Relaxed crystal structures

AlPO4 (R3m), relaxed in r2SCAN:
{"group": "R3m", "cell": {"a": 14.711, "c": 4.852}, "sites": [["Al", "9b", -0.1242, 0.1242, 0.0733], ["P", "9b", 0.1237, -0.1237, -0.0554], ["O", "9b", -0.1922, 0.1922, -0.029], ["O", "9b", -0.1544, 0.1544, 0.4133], ["O", "18c", 0.1746, 0.1825, 0.0148]]}

AlPO4 (I4/m), relaxed in r2SCAN:
{"group": "I4/m", "cell": {"a": 14.976, "c": 2.766}, "sites": [["Al", "8h", 0.3131, 0.2069, 0], ["P", "8h", 0.7578, 0.5184, 0], ["O", "8h", 0.1872, 0.2188, 0], ["O", "8h", 0.805, 0.6078, 0], ["O", "8h", 0.4383, 0.1845, 0], ["O", "8h", 0.1987, 0.018, 0]]}

AlPO4 (P-6), relaxed in r2SCAN:
{"group": "P-6", "cell": {"a": 7.99, "c": 5.299}, "sites": [["Al", "3k", 0.6645, 0.5492, 0.5], ["P", "3j", 0.5526, 0.6805, 0], ["O", "3j", 0.5077, 0.8522, 0], ["O", "3k", 0.4566, 0.3308, 0.5], ["O", "6l", 0.6548, 0.6895, 0.2379]]}

AlPO4 (P1), relaxed in r2SCAN:
{"group": "P1", "cell": {"a": 5.032, "b": 4.783, "c": 11.213, "alpha": 89.7, "beta": 91.94, "gamma": 119.12}, "sites": [["Al", "1a", 0.471, 0.037, 0.345], ["Al", "1a", 0.0118, 0.4212, 0.6463], ["Al", "1a", 0.477, 0.5517, 0.016], ["P", "1a", 0.4976, -0.0232, 0.8081], ["P", "1a", -0.0159, 0.5409, 0.1815], ["P", "1a", 0.5127, 0.4507, 0.4783], ["O", "1a", 0.1187, 0.828, 0.2682], ["O", "1a", 0.256, 0.3326, 0.5692], ["O", "1a", 0.5765, 0.889, 0.9288], ["O", "1a", 0.7474, 0.0783, 0.719], ["O", "1a", 0.8187, 0.6003, 0.0769], ["O", "1a", 0.1985, 0.716, 0.7558], ["O", "1a", 0.2462, 0.4999, 0.1359], ["O", "1a", 0.5425, 0.7626, 0.423], ["O", "1a", 0.7654, 0.2376, 0.2464], ["O", "1a", 0.4729, 0.2934, 0.8268], ["O", "1a", 0.8186, 0.5487, 0.5476], ["O", "1a", 0.2546, 0.2143, 0.9238]]}

AlPO4 (Imm2), relaxed in r2SCAN:
{"group": "Imm2", "cell": {"a": 9.289, "b": 8.87, "c": 9.092}, "sites": [["Al", "4c", 0.2501, 0, 0.5], ["Al", "2b", 0, 0.5, 0.2454], ["P", "4d", 0, 0.2505, 0.5006], ["P", "2b", 0, 0.5, 0.747], ["O", "4d", 0, 0.3516, 0.3716], ["O", "4d", 0, 0.3557, 0.6471], ["O", "4c", 0.3621, 0, 0.335], ["O", "4c", 0.3458, 0, 0.6522], ["O", "8e", 0.1353, 0.1576, 0.5062]]}
